Relaxed structures: Pm-3m RuAl(110) on I41/amd TiO2(101)

6 cells of RuAl(110) on 4 of TiO2(101), with [1-12] along [010]; the film is strained by +3.8% and −0.7% in the plane and −1.0% along its normal. The learned potential PET-MAD placed the film on the substrate, for up to three pairs of terminations. DFT then relaxed up to 6 Å on each side of the interface, with the rest of the substrate held and the rest of the film rigid, and the same atoms of each slab alone.

The interface (36 Al, 96 O, 36 Ru and 48 Ti atoms), relaxed in r2SCAN+rVV10:
216
Lattice="-7.5706 0 0 0 -10.2416 0 0 0 46.08" pbc="T T F"
O -3.79 -9.292 7.101
O -0.004 -9.292 7.101
O -5.682 -4.171 7.101
O -1.897 -4.171 7.101
O -5.68 -7.179 7.734
O -1.895 -7.179 7.734
O -3.788 -2.058 7.734
O -0.002 -2.058 7.734
Ti -3.789 -7.681 7.956
Ti -0.004 -7.681 7.956
Ti -5.682 -2.56 7.956
Ti -1.896 -2.56 7.956
O -3.788 -5.726 8.506
O -0.003 -5.726 8.506
Ti -5.687 -5.349 8.524
Ti -1.901 -5.349 8.524
O -5.681 -0.605 8.506
O -1.896 -0.605 8.506
Ti -3.794 -0.228 8.524
Ti -0.009 -0.228 8.524
O -3.787 -8.616 9.465
O -0.002 -8.616 9.465
O -5.68 -3.495 9.465
O -1.895 -3.495 9.465
O -5.679 -5.74 10.562
O -1.894 -5.74 10.562
O -3.787 -0.619 10.562
O -0.001 -0.619 10.562
Ti -7.567 -9.104 11.36
Ti -3.781 -9.104 11.36
Ti -5.674 -3.983 11.36
Ti -1.889 -3.983 11.36
O -5.678 -8.701 11.486
O -1.893 -8.701 11.486
O -3.785 -3.581 11.486
O 0 -3.581 11.486
O -3.785 -7.223 12.041
O 0 -7.223 12.041
O -5.678 -2.102 12.041
O -1.893 -2.102 12.041
Ti -5.678 -6.856 12.187
Ti -1.893 -6.856 12.187
Ti -3.785 -1.735 12.187
Ti 0 -1.735 12.187
O -3.785 -10.133 12.92
O 0 -10.133 12.92
O -5.678 -5.012 12.92
O -1.893 -5.012 12.92
O -5.678 -7.189 14.092
O -1.893 -7.189 14.092
O -3.785 -2.068 14.092
O 0 -2.068 14.092
Ti -5.678 -5.345 14.825
Ti -1.893 -5.345 14.825
Ti -3.785 -0.224 14.825
Ti 0 -0.224 14.825
O -5.678 -10.099 14.971
O -1.893 -10.099 14.971
O -3.785 -4.978 14.971
O 0 -4.978 14.971
O -3.785 -8.622 15.559
O 0 -8.622 15.559
O -5.678 -3.501 15.559
O -1.893 -3.501 15.559
Ti -5.678 -8.255 15.704
Ti -1.893 -8.255 15.704
Ti -3.785 -3.134 15.704
Ti 0 -3.134 15.704
O -5.678 -6.411 16.438
O -1.893 -6.411 16.438
O -3.785 -1.291 16.438
O 0 -1.291 16.438
O -5.678 -8.588 17.609
O -1.893 -8.588 17.609
O -3.785 -3.467 17.609
O 0 -3.467 17.609
Ti -5.678 -6.744 18.342
Ti -1.893 -6.744 18.342
Ti -3.785 -1.623 18.342
Ti 0 -1.623 18.342
O -3.785 -6.377 18.488
O 0 -6.377 18.488
O -5.678 -1.256 18.488
O -1.893 -1.256 18.488
O -3.785 -10.021 19.076
O 0 -10.021 19.076
O -5.678 -4.9 19.076
O -1.893 -4.9 19.076
Ti -5.678 -9.654 19.222
Ti -1.893 -9.654 19.222
Ti -3.785 -4.533 19.222
Ti 0 -4.533 19.222
O -5.678 -7.81 19.955
O -1.893 -7.81 19.955
O -3.785 -2.69 19.955
O 0 -2.69 19.955
O -5.678 -9.987 21.126
O -1.893 -9.987 21.126
O -3.785 -4.866 21.126
O 0 -4.866 21.126
Ti -5.678 -8.143 21.86
Ti -1.893 -8.143 21.86
Ti -3.785 -3.022 21.86
Ti 0 -3.022 21.86
O -7.563 -7.783 22.032
O -3.787 -7.758 22.011
O -5.679 -2.66 22.007
O -1.894 -2.661 21.996
O -1.893 -6.296 22.574
O -7.567 -1.175 22.578
O -3.794 -1.187 22.587
O -5.67 -6.312 22.653
Ti -3.777 -5.92 22.74
Ti -5.68 -0.831 22.725
Ti -1.896 -0.823 22.683
Ti 0 -5.937 22.754
O -5.621 -9.243 23.463
O -1.929 -9.212 23.45
O -7.554 -4.071 23.486
O -3.804 -4.072 23.483
O -1.894 -1.197 24.562
O -0.088 -6.263 24.655
O -3.665 -6.221 24.709
O -5.714 -1.162 24.694
Ti -5.678 -9.561 25.314
Ti -1.885 -9.544 25.336
Ti -0.02 -4.545 25.336
Ti -3.761 -4.468 25.36
O -7.559 -9.219 25.476
O -5.676 -4.074 25.527
O -1.881 -4.076 25.497
O -3.788 -9.223 25.631
O -5.671 -7.673 25.832
Ti -1.877 -2.172 26.158
Ti -3.849 -7.371 26.315
O -3.754 -2.581 26.323
Ti -5.683 -2.281 26.284
O -1.885 -7.804 26.433
Ti -7.487 -7.484 26.429
O -0.011 -2.672 26.361
O -1.767 -0.412 26.803
O -0.048 -5.548 27.096
O -3.859 -5.33 27.187
O -5.666 -0.359 27.215
Al -1.869 -7.869 28.54
Ru -7.043 -3.347 28.462
Ru -4.386 -1.833 28.518
Ru -6.97 -8.521 28.642
Ru -4.291 -6.985 28.637
Ru -1.902 -5.21 28.597
Al -4.426 -9.502 28.669
Al -6.916 -6.035 28.725
Al -4.493 -4.336 28.666
Al -6.886 -0.856 28.709
Ru -1.876 -0.204 28.756
Al -1.935 -2.718 28.95
Ru -3.113 -8.681 30.679
Al -5.646 -7.791 30.735
Ru -0.625 -6.918 30.67
Al -3.084 -6.094 30.737
Ru -5.694 -5.189 30.665
Al -0.634 -4.373 30.712
Ru -3.225 -3.566 30.741
Al -5.688 -2.655 30.667
Ru -5.626 -0.137 30.7
Al -0.595 -9.474 30.76
Ru -0.589 -1.794 30.773
Al -3.173 -1.004 30.79
Al -4.381 -9.491 32.795
Ru -6.907 -8.648 32.795
Al -1.873 -7.795 32.779
Ru -4.402 -6.93 32.781
Al -6.939 -6.09 32.777
Ru -1.881 -5.23 32.813
Al -4.424 -4.391 32.817
Ru -6.926 -3.527 32.8
Al -1.882 -2.68 32.802
Ru -4.408 -1.833 32.824
Al -6.913 -0.961 32.823
Ru -1.874 -0.118 32.821
Al -0.617 -9.501 34.876
Ru -3.141 -8.647 34.892
Al -5.665 -7.794 34.876
Ru -0.617 -6.94 34.892
Al -3.141 -6.087 34.876
Ru -5.664 -5.234 34.892
Al -0.617 -4.38 34.876
Ru -3.141 -3.526 34.892
Al -5.665 -2.673 34.876
Ru -0.617 -1.82 34.892
Al -3.141 -0.966 34.876
Ru -5.664 -0.113 34.892
Ru -6.925 -8.647 36.937
Ru -4.401 -6.94 36.937
Ru -1.878 -5.233 36.937
Ru -6.925 -3.526 36.937
Ru -4.401 -1.819 36.937
Ru -1.878 -0.113 36.937
Al -4.403 -9.5 36.973
Al -1.879 -7.793 36.973
Al -6.926 -6.087 36.973
Al -4.403 -4.38 36.973
Al -1.879 -2.673 36.973
Al -6.926 -0.966 36.973
Al -0.616 -9.498 38.98
Ru -3.138 -8.645 39.012
Al -5.663 -7.791 38.98
Ru -0.615 -6.938 39.012
Al -3.139 -6.084 38.98
Ru -5.662 -5.232 39.012
Al -0.616 -4.377 38.98
Ru -3.138 -3.525 39.012
Al -5.663 -2.67 38.98
Ru -0.615 -1.818 39.012
Al -3.139 -0.963 38.98
Ru -5.662 -0.111 39.012

The strained slab of Pm-3m RuAl(110) alone (36 Al and 36 Ru atoms), relaxed in r2SCAN+rVV10:
72
Lattice="-7.5706 0 0 0 -10.2416 0 0 0 24" pbc="T T F"
Al -4.405 -9.57 6.844
Ru -6.928 -8.718 6.809
Al -1.881 -7.865 6.844
Ru -4.404 -7.01 6.809
Al -6.928 -6.157 6.843
Ru -1.882 -5.305 6.809
Al -4.405 -4.449 6.844
Ru -6.928 -3.597 6.809
Al -1.881 -2.745 6.844
Ru -4.404 -1.89 6.809
Al -6.928 -1.036 6.844
Ru -1.881 -0.184 6.809
Al -0.619 -9.572 8.864
Ru -3.143 -8.718 8.904
Al -5.666 -7.865 8.864
Ru -0.619 -7.011 8.903
Al -3.143 -6.158 8.865
Ru -5.666 -5.304 8.903
Al -0.619 -4.451 8.864
Ru -3.143 -3.598 8.904
Al -5.666 -2.744 8.865
Ru -0.619 -1.891 8.903
Al -3.143 -1.037 8.865
Ru -5.666 -0.184 8.903
Al -4.405 -9.572 10.966
Ru -6.929 -8.718 10.951
Al -1.881 -7.864 10.966
Ru -4.405 -7.011 10.951
Al -6.929 -6.158 10.966
Ru -1.881 -5.304 10.951
Al -4.405 -4.451 10.966
Ru -6.929 -3.597 10.951
Al -1.881 -2.744 10.966
Ru -4.405 -1.89 10.951
Al -6.929 -1.037 10.966
Ru -1.881 -0.183 10.951
Al -0.62 -9.572 13.029
Ru -3.143 -8.719 13.045
Al -5.667 -7.865 13.029
Ru -0.62 -7.012 13.045
Al -3.144 -6.158 13.029
Ru -5.667 -5.305 13.045
Al -0.62 -4.451 13.029
Ru -3.143 -3.598 13.045
Al -5.667 -2.744 13.029
Ru -0.62 -1.891 13.045
Al -3.144 -1.037 13.029
Ru -5.667 -0.184 13.045
Al -4.405 -9.572 15.125
Ru -6.928 -8.719 15.09
Al -1.882 -7.865 15.125
Ru -4.404 -7.011 15.09
Al -6.929 -6.158 15.125
Ru -1.88 -5.305 15.09
Al -4.405 -4.451 15.125
Ru -6.928 -3.598 15.09
Al -1.882 -2.744 15.125
Ru -4.404 -1.891 15.09
Al -6.929 -1.037 15.125
Ru -1.88 -0.184 15.09
Al -0.618 -9.569 17.133
Al -5.665 -7.862 17.133
Al -3.142 -6.155 17.133
Al -0.618 -4.448 17.133
Al -5.665 -2.741 17.133
Al -3.142 -1.034 17.133
Ru -3.141 -8.717 17.165
Ru -0.617 -7.01 17.165
Ru -5.664 -5.303 17.165
Ru -3.141 -3.596 17.165
Ru -0.617 -1.889 17.165
Ru -5.664 -0.182 17.165
